Relaxed structures from a DFT study of these cases:
- In in place of one Mo atom 0.6 Å below the Si-terminated Mo3Si(110) surface
- In in place of one Mo atom 1.5 Å below the Si-terminated Mo3Si(110) surface
- In in place of one Mo atom 2.4 Å below the Si-terminated Mo3Si(110) surface
- In in place of one Mo atom 4.1 Å below the Si-terminated Mo3Si(110) surface

They can include metastable forms, forms that only their symmetry keeps from distorting, and reference structures, such as a clean host or a free molecule. Many lattices were held, and may come from another functional. Learned potentials proposed many of the starting structures, and made any amorphous part.

A slab (1 In, 35 Mo and 16 Si atoms), relaxed in rev-vdW-DF2 with the first 16 atoms held:
52
Lattice="8.4742 0 0 -2.8247 7.9895 0 0 0 23.9" pbc="T T F"
Si 0 0 5.5
Si 4.237 0 5.5
Si -1.412 3.995 5.5
Si 2.825 3.995 5.5
Mo 6.356 1.498 6.365
Mo 0.706 2.497 6.365
Mo 0.706 5.493 6.365
Mo 3.531 6.491 6.365
Mo 2.119 0 7.23
Mo 3.531 1.997 7.23
Mo 4.943 3.995 7.23
Mo -2.119 5.992 7.23
Mo 7.768 0.499 8.095
Mo -0.706 3.495 8.095
Mo 2.119 4.494 8.095
Mo 2.119 7.49 8.095
Si 1.411 2.003 8.929
Si 5.649 1.998 8.941
Si 0.005 5.989 8.931
Si 4.231 5.991 8.929
Mo 3.511 0.515 9.831
Mo 3.545 3.486 9.832
Mo 6.334 4.508 9.831
Mo -2.105 7.48 9.83
Mo -0.699 1.993 10.659
Mo 0.707 3.994 10.675
Mo 2.119 5.992 10.675
Mo 3.537 7.985 10.659
Mo 2.111 1.504 11.546
Mo 4.935 5.497 11.546
Mo -0.704 6.49 11.541
Mo 4.978 2.472 11.57
Si 4.239 0.004 12.403
Si 8.463 0.008 12.416
Si 2.83 3.991 12.414
Si 7.059 3.992 12.403
Mo 6.423 1.45 13.3
Mo 0.599 2.525 13.279
Mo 0.788 5.435 13.25
Mo 3.468 6.583 13.279
Mo 3.532 2.01 14.086
Mo 4.931 3.989 14.086
Mo -2.081 5.973 14.109
Mo -0.675 7.96 14.109
Mo -0.825 3.521 15.076
Mo 2.172 4.456 15.054
Mo 2.054 7.593 15.076
In 7.961 0.362 15.572
Si 0.072 5.941 15.636
Si 5.598 2.034 15.691
Si 1.476 2.122 15.679
Si 4.141 5.89 15.679

A slab (1 In, 35 Mo and 16 Si atoms), relaxed in rev-vdW-DF2 with the first 16 atoms held:
52
Lattice="8.4742 0 0 -2.8247 7.9895 0 0 0 23.9" pbc="T T F"
Si 0 0 5.5
Si 4.237 0 5.5
Si -1.412 3.995 5.5
Si 2.825 3.995 5.5
Mo 6.356 1.498 6.365
Mo 0.706 2.497 6.365
Mo 0.706 5.493 6.365
Mo 3.531 6.491 6.365
Mo 2.119 0 7.23
Mo 3.531 1.997 7.23
Mo 4.943 3.995 7.23
Mo -2.119 5.992 7.23
Mo 7.768 0.499 8.095
Mo -0.706 3.495 8.095
Mo 2.119 4.494 8.095
Mo 2.119 7.49 8.095
Si 1.408 2.004 8.933
Si 5.651 2 8.938
Si 0.004 5.985 8.933
Si 4.235 5.99 8.938
Mo 3.51 0.508 9.825
Mo 3.545 3.488 9.836
Mo 6.341 4.501 9.836
Mo -2.098 7.481 9.824
Mo 6.355 0 10.659
Mo -0.705 2.002 10.674
Mo 0.706 3.994 10.685
Mo 2.117 5.987 10.674
Mo 2.129 1.509 11.542
Mo -0.717 6.48 11.542
Mo 4.943 2.477 11.553
Mo 4.942 5.511 11.553
Si 4.224 0.007 12.419
Si -2.813 7.98 12.419
Si 2.915 4.005 12.483
Si 6.971 3.983 12.483
Mo 0.644 2.572 13.24
Mo 0.767 5.416 13.24
Mo 6.441 1.428 13.261
Mo 3.445 6.56 13.262
Mo 2.118 0 14.055
Mo 3.624 2.087 14.108
Mo 6.261 5.899 14.109
Mo 7.919 0.46 15.028
Mo 1.967 7.527 15.029
Mo -0.726 3.542 15.075
Mo 2.134 4.446 15.076
Si 1.432 2.01 15.595
Si -0.021 5.979 15.594
Si 5.85 1.694 15.735
Si 4.036 6.293 15.736
In 4.94 3.992 15.847

A slab (1 In, 35 Mo and 16 Si atoms), relaxed in rev-vdW-DF2 with the first 16 atoms held:
52
Lattice="8.4742 0 0 -2.8247 7.9895 0 0 0 23.9" pbc="T T F"
Si 0 0 5.5
Si 4.237 0 5.5
Si -1.412 3.995 5.5
Si 2.825 3.995 5.5
Mo 6.356 1.498 6.365
Mo 0.706 2.497 6.365
Mo 0.706 5.493 6.365
Mo 3.531 6.491 6.365
Mo 2.119 0 7.23
Mo 3.531 1.997 7.23
Mo 4.943 3.995 7.23
Mo -2.119 5.992 7.23
Mo 7.768 0.499 8.095
Mo -0.706 3.495 8.095
Mo 2.119 4.494 8.095
Mo 2.119 7.49 8.095
Si 1.409 1.995 8.942
Si 5.655 1.993 8.936
Si 0.005 5.989 8.93
Si 4.238 5.996 8.942
Mo 3.514 0.505 9.826
Mo 3.544 3.486 9.83
Mo 6.345 4.508 9.826
Mo -2.099 7.476 9.819
Mo -0.704 2.007 10.691
Mo 0.719 3.997 10.665
Mo 2.121 5.98 10.665
Mo 3.522 7.984 10.691
Mo 4.922 2.511 11.524
Mo 2.119 1.502 11.561
Mo 4.94 5.491 11.561
Mo -0.696 6.484 11.557
Si -1.4 4.044 12.404
Si 2.825 3.994 12.423
Si -2.768 7.949 12.413
Si 1.37 7.961 12.404
Mo 0.653 2.563 13.289
Mo 0.796 5.429 13.281
Mo 3.451 6.519 13.289
In 6.462 1.423 13.351
Mo 2.125 0.002 14.131
Mo 3.525 1.997 14.119
Mo 4.941 4.001 14.119
Mo 6.356 5.985 14.131
Mo -0.765 3.571 15.094
Mo 2.227 4.417 15.098
Mo 2.028 7.52 15.095
Mo 8.015 0.325 15.213
Si 1.365 2.043 15.695
Si 0.089 5.929 15.66
Si 4.179 6.021 15.695
Si 5.747 1.928 15.778

A slab (1 In, 35 Mo and 16 Si atoms), relaxed in rev-vdW-DF2 with the first 16 atoms held:
52
Lattice="8.4742 0 0 -2.8247 7.9895 0 0 0 23.9" pbc="T T F"
Si 0 0 5.5
Si 4.237 0 5.5
Si -1.412 3.995 5.5
Si 2.825 3.995 5.5
Mo 6.356 1.498 6.365
Mo 0.706 2.497 6.365
Mo 0.706 5.493 6.365
Mo 3.531 6.491 6.365
Mo 2.119 0 7.23
Mo 3.531 1.997 7.23
Mo 4.943 3.995 7.23
Mo -2.119 5.992 7.23
Mo 7.768 0.499 8.095
Mo -0.706 3.495 8.095
Mo 2.119 4.494 8.095
Mo 2.119 7.49 8.095
Si 1.41 1.996 8.939
Si 5.658 1.992 8.887
Si 0.013 5.983 8.943
Si 4.237 5.994 8.939
Mo 3.512 0.513 9.833
Mo 3.499 3.518 9.798
Mo 6.336 4.507 9.833
Mo -2.096 7.474 9.834
Mo -0.67 1.99 10.683
Mo 0.709 3.993 10.694
Mo 2.122 5.99 10.694
Mo 3.55 7.957 10.683
Mo 2.126 1.512 11.588
In 4.999 2.457 11.603
Mo 4.932 5.481 11.588
Mo -0.704 6.49 11.563
Si -2.802 7.973 12.422
Si -1.356 4.023 12.48
Si 2.808 4.006 12.463
Si 1.405 7.927 12.48
Mo 0.636 2.535 13.318
Mo 0.791 5.432 13.31
Mo 3.471 6.544 13.318
Mo 6.535 1.37 13.396
Mo 3.503 1.998 14.179
Mo 4.932 4.02 14.18
Mo -2.111 5.999 14.16
Mo -0.711 7.98 14.16
Mo -0.765 3.532 15.125
Mo 2.174 4.455 15.131
Mo 2.064 7.533 15.125
Mo 7.869 0.428 15.187
Si 1.362 2.046 15.706
Si 5.697 1.964 15.697
Si 0.066 5.945 15.688
Si 4.175 6.023 15.706
